Relaxed structures from a DFT study of these cases:
- Cu (Fm-3m)
- pseudomorphic Cu on Ag(110)

They can include metastable forms and reference structures, such as a clean host or a free molecule. Learned potentials proposed many of the starting structures, and made any amorphous part.

Whole layers (Ag11Cu), relaxed in r2SCAN+rVV10 with the first 3 atoms held:
12
Lattice="2.8829 0 0 0 4.077 0 0 0 36.4" pbc="T T F"
Ag 0 0 2
Ag 1.441 2.038 3.441
Ag 0 0 4.883
Ag 1.441 2.038 6.327
Ag 0 0 7.773
Ag 1.441 2.038 9.214
Ag 0 0 10.66
Ag 1.441 2.038 12.101
Ag 0 0 13.556
Ag 1.441 2.038 14.956
Ag 0 0 16.584
Cu 1.441 2.038 17.495

Whole layers (Ag11Cu), relaxed in PBEsol with the first 3 atoms held:
12
Lattice="2.8668 0 0 0 4.0542 0 0 0 36.1965" pbc="T T F"
Ag 0 0 1.989
Ag 1.433 2.027 3.422
Ag 0 0 4.856
Ag 1.433 2.027 6.287
Ag 0 0 7.723
Ag 1.433 2.027 9.154
Ag 0 0 10.59
Ag 1.434 2.027 12.02
Ag 0 0 13.466
Ag 1.434 2.027 14.856
Ag 0 0 16.459
Cu 1.434 2.027 17.385

Whole layers (Ag11Cu), relaxed in rev-vdW-DF2 with the first 3 atoms held:
12
Lattice="2.9051 0 0 0 4.1085 0 0 0 36.6814" pbc="T T F"
Ag 0 0 2.015
Ag 1.453 2.054 3.468
Ag 0 0 4.921
Ag 1.453 2.054 6.375
Ag 0 0 7.832
Ag 1.453 2.054 9.284
Ag 0 0 10.741
Ag 1.453 2.054 12.191
Ag 0 0 13.659
Ag 1.453 2.054 15.068
Ag 0 0 16.696
Cu 1.453 2.054 17.64

Whole layers (Ag11Cu), relaxed in RPBE with the first 3 atoms held:
12
Lattice="2.9775 0 0 0 4.2109 0 0 0 37.5954" pbc="T T F"
Ag 0 0 2.066
Ag 1.489 2.105 3.554
Ag 0 0 5.043
Ag 1.489 2.105 6.534
Ag 0 0 8.025
Ag 1.489 2.105 9.516
Ag 0 0 11.006
Ag 1.489 2.105 12.498
Ag 0 0 13.996
Ag 1.489 2.105 15.44
Ag 0 0 17.145
Cu 1.488 2.105 18.057

Whole layers (Ag11Cu2), relaxed in PBEsol with the first 3 atoms held:
13
Lattice="2.8668 0 0 0 4.0542 0 0 0 36.1965" pbc="T T F"
Ag 0 0 1.989
Ag 1.433 2.027 3.422
Ag 0 0 4.856
Ag 1.437 2.027 6.288
Ag 0.007 0 7.726
Ag 1.444 2.027 9.154
Ag 0.013 0 10.597
Ag 1.449 2.027 12.02
Ag 0.018 0 13.456
Ag 1.453 2.027 14.907
Ag 0.02 0 16.265
Cu 0.02 2.027 17.957
Cu 1.453 0 18.418

Whole layers (Ag11Cu2), relaxed in rev-vdW-DF2 with the first 3 atoms held:
13
Lattice="2.9051 0 0 0 4.1085 0 0 0 36.6814" pbc="T T F"
Ag 0 0 2.015
Ag 1.453 2.054 3.468
Ag 0 0 4.921
Ag 1.456 2.054 6.373
Ag 0.007 0 7.83
Ag 1.462 2.054 9.276
Ag 0.012 0 10.739
Ag 1.467 2.054 12.179
Ag 0.015 0 13.636
Ag 1.469 2.054 15.103
Ag 0.016 0 16.484
Cu 0.014 2.054 18.214
Cu 1.467 0 18.669

Whole layers (Ag11Cu2), relaxed in RPBE with the first 3 atoms held:
13
Lattice="2.9775 0 0 0 4.2109 0 0 0 37.5954" pbc="T T F"
Ag 0 0 2.066
Ag 1.489 2.105 3.554
Ag 0 0 5.043
Ag 1.492 2.105 6.532
Ag 0.006 0 8.026
Ag 1.498 2.105 9.509
Ag 0.011 0 11.011
Ag 1.502 2.105 12.484
Ag 0.015 0 13.984
Ag 1.505 2.105 15.48
Ag 0.017 0 16.901
Cu 0.018 2.105 18.681
Cu 1.506 0 19.116

Whole layers (Ag11Cu2), relaxed in r2SCAN+rVV10 with the first 3 atoms held:
13
Lattice="2.8829 0 0 0 4.077 0 0 0 36.4" pbc="T T F"
Ag 0 0 2
Ag 1.441 2.038 3.441
Ag 0 0 4.883
Ag 1.441 2.038 6.328
Ag 0 0 7.772
Ag 1.441 2.038 9.21
Ag 0 0 10.66
Ag 1.441 2.038 12.088
Ag 0 0 13.554
Ag 1.441 2.038 14.944
Ag 0 0 16.503
Cu 1.441 2.038 17.549
Cu 1.441 0 18.741

Whole layers (Ag11Cu2), relaxed in r2SCAN+rVV10 with the first 3 atoms held:
13
Lattice="2.8829 0 0 0 4.077 0 0 0 36.4" pbc="T T F"
Ag 0 0 2
Ag 1.441 2.038 3.441
Ag 0 0 4.883
Ag 1.441 2.038 6.326
Ag 0 0 7.773
Ag 1.441 2.038 9.21
Ag 0 0 10.662
Ag 1.441 2.038 12.092
Ag 0 0 13.54
Ag 1.441 2.038 14.996
Ag 0 0 16.369
Cu 0 2.038 18.085
Cu 1.441 0 18.522

Whole layers (Ag11Cu2), relaxed in r2SCAN+rVV10 with the first 3 atoms held:
13
Lattice="2.8829 0 0 0 4.077 0 0 0 36.4" pbc="T T F"
Ag 0 0 2
Ag 1.441 2.038 3.441
Ag 0 0 4.883
Ag 1.441 2.038 6.326
Ag 0 0 7.768
Ag 1.441 2.038 9.206
Ag 0 0 10.65
Ag 1.441 2.038 12.092
Ag 0 0 13.518
Ag 1.441 2.038 15.011
Ag 0 0 16.334
Cu 0 2.038 17.802
Cu 0 0 18.95

Whole layers (Ag11Cu3), relaxed in PBEsol with the first 3 atoms held:
14
Lattice="2.8668 0 0 0 4.0542 0 0 0 36.1965" pbc="T T F"
Ag 0 0 1.989
Ag 1.433 2.027 3.422
Ag 0 0 4.856
Ag 1.432 2.027 6.287
Ag 2.865 0 7.722
Ag 1.43 2.027 9.157
Ag 2.863 0 10.589
Ag 1.429 2.027 12.022
Ag 2.861 0 13.461
Ag 1.428 2.027 14.863
Ag 2.861 0 16.402
Cu 1.428 2.027 17.434
Cu 1.428 0 18.853
Cu 2.861 2.027 19.351

Whole layers (Ag11Cu3), relaxed in rev-vdW-DF2 with the first 3 atoms held:
14
Lattice="2.9051 0 0 0 4.1085 0 0 0 36.6814" pbc="T T F"
Ag 0 0 2.015
Ag 1.453 2.054 3.468
Ag 0 0 4.921
Ag 1.453 2.054 6.374
Ag 0.001 0 7.828
Ag 1.454 2.054 9.284
Ag 0.002 0 10.735
Ag 1.455 2.054 12.189
Ag 0.003 0 13.648
Ag 1.455 2.054 15.071
Ag 0.003 0 16.628
Cu 1.456 2.054 17.678
Cu 1.456 0 19.116
Cu 0.003 2.054 19.62

Whole layers (Ag11Cu3), relaxed in RPBE with the first 3 atoms held:
14
Lattice="2.9775 0 0 0 4.2109 0 0 0 37.5954" pbc="T T F"
Ag 0 0 2.066
Ag 1.489 2.105 3.554
Ag 0 0 5.043
Ag 1.49 2.105 6.534
Ag 0.003 0 8.023
Ag 1.493 2.105 9.518
Ag 0.005 0 11.005
Ag 1.495 2.105 12.5
Ag 0.007 0 13.991
Ag 1.497 2.105 15.454
Ag 0.008 0 17.057
Cu 1.497 2.105 18.117
Cu 1.497 0 19.576
Cu 0.009 2.105 20.077

Whole layers (Ag11Cu3), relaxed in r2SCAN+rVV10 with the first 3 atoms held:
14
Lattice="2.8829 0 0 0 4.077 0 0 0 36.4" pbc="T T F"
Ag 0 0 2
Ag 1.441 2.038 3.441
Ag 0 0 4.883
Ag 1.441 2.038 6.327
Ag 0 0 7.775
Ag 1.441 2.038 9.217
Ag 0 0 10.662
Ag 1.441 2.038 12.105
Ag 0 0 13.553
Ag 1.441 2.038 14.97
Ag 0 0 16.502
Cu 1.441 2.038 17.574
Cu 1.441 0 18.817
Cu 1.441 2.038 19.986

Whole layers (Ag11Cu3), relaxed in r2SCAN+rVV10 with the first 3 atoms held:
14
Lattice="2.8829 0 0 0 4.077 0 0 0 36.4" pbc="T T F"
Ag 0 0 2
Ag 1.441 2.038 3.441
Ag 0 0 4.883
Ag 1.441 2.038 6.326
Ag 0 0 7.777
Ag 1.441 2.038 9.217
Ag 0 0 10.665
Ag 1.441 2.038 12.113
Ag 0 0 13.539
Ag 1.441 2.038 15.034
Ag 0 0 16.363
Cu 0 2.038 17.992
Cu 1.441 0 18.599
Cu 1.441 2.038 19.906

Whole layers (Ag11Cu3), relaxed in r2SCAN+rVV10 with the first 3 atoms held:
14
Lattice="2.8829 0 0 0 4.077 0 0 0 36.4" pbc="T T F"
Ag 0 0 2
Ag 1.441 2.038 3.441
Ag 0 0 4.883
Ag 1.441 2.038 6.327
Ag 2.882 0 7.771
Ag 1.44 2.038 9.217
Ag 2.881 0 10.658
Ag 1.44 2.038 12.103
Ag 2.881 0 13.55
Ag 1.44 2.038 14.963
Ag 2.882 0 16.513
Cu 1.44 2.038 17.543
Cu 1.44 0 18.962
Cu 2.882 2.038 19.446

Whole layers (Ag11Cu3), relaxed in r2SCAN+rVV10 with the first 3 atoms held:
14
Lattice="2.8829 0 0 0 4.077 0 0 0 36.4" pbc="T T F"
Ag 0 0 2
Ag 1.441 2.038 3.441
Ag 0 0 4.883
Ag 1.441 2.038 6.326
Ag 0 0 7.773
Ag 1.441 2.038 9.217
Ag 0 0 10.658
Ag 1.441 2.038 12.113
Ag 0 0 13.525
Ag 1.441 2.038 15.049
Ag 0 0 16.334
Cu 0 2.038 17.756
Cu 0 0 19.157
Cu 1.441 2.038 19.638

Whole layers (Ag11Cu3), relaxed in r2SCAN+rVV10 with the first 3 atoms held:
14
Lattice="2.8829 0 0 0 4.077 0 0 0 36.4" pbc="T T F"
Ag 0 0 2
Ag 1.441 2.038 3.441
Ag 0 0 4.883
Ag 1.441 2.038 6.327
Ag 0 0 7.778
Ag 1.441 2.038 9.217
Ag 0 0 10.664
Ag 1.441 2.038 12.114
Ag 0 0 13.535
Ag 1.441 2.038 15.047
Ag 0 0 16.351
Cu 0 2.038 17.806
Cu 0 0 19.023
Cu 0 2.038 20.192

Whole layers (Ag11Cu), relaxed in r2SCAN+rVV10 with the first 3 atoms held:
12
Lattice="2.8829 0 0 0 4.077 0 0 0 36.4" pbc="T T F"
Ag 0 0 2
Ag 1.441 2.038 3.441
Ag 0 0 4.883
Ag 1.441 2.038 6.327
Ag 0 0 7.774
Ag 1.441 2.038 9.213
Ag 0 0 10.664
Ag 1.441 2.038 12.095
Ag 0 0 13.567
Ag 1.441 2.038 14.947
Cu 0 0 16.339
Ag 1.441 2.038 17.594

Whole layers (Ag11Cu), relaxed in PBEsol with the first 3 atoms held:
12
Lattice="2.8668 0 0 0 4.0542 0 0 0 36.1965" pbc="T T F"
Ag 0 0 1.989
Ag 1.433 2.027 3.422
Ag 0 0 4.856
Ag 1.433 2.027 6.289
Ag 0 0 7.728
Ag 1.433 2.027 9.158
Ag 0 0 10.599
Ag 1.433 2.027 12.022
Ag 0 0 13.483
Ag 1.433 2.027 14.856
Cu 0 0 16.238
Ag 1.433 2.027 17.488

Whole layers (Ag11Cu), relaxed in rev-vdW-DF2 with the first 3 atoms held:
12
Lattice="2.9051 0 0 0 4.1085 0 0 0 36.6814" pbc="T T F"
Ag 0 0 2.015
Ag 1.453 2.054 3.468
Ag 0 0 4.921
Ag 1.453 2.054 6.374
Ag 0 0 7.832
Ag 1.453 2.054 9.282
Ag 0 0 10.744
Ag 1.453 2.054 12.186
Ag 0 0 13.667
Ag 1.453 2.054 15.058
Cu 0 0 16.464
Ag 1.453 2.054 17.734

Whole layers (Ag11Cu), relaxed in RPBE with the first 3 atoms held:
12
Lattice="2.9775 0 0 0 4.2109 0 0 0 37.5954" pbc="T T F"
Ag 0 0 2.066
Ag 1.489 2.105 3.554
Ag 0 0 5.043
Ag 1.489 2.105 6.535
Ag 0 0 8.029
Ag 1.488 2.105 9.518
Ag 2.977 0 11.016
Ag 1.488 2.105 12.497
Ag 2.977 0 14.014
Ag 1.488 2.105 15.442
Cu 2.974 0 16.867
Ag 1.483 2.105 18.174
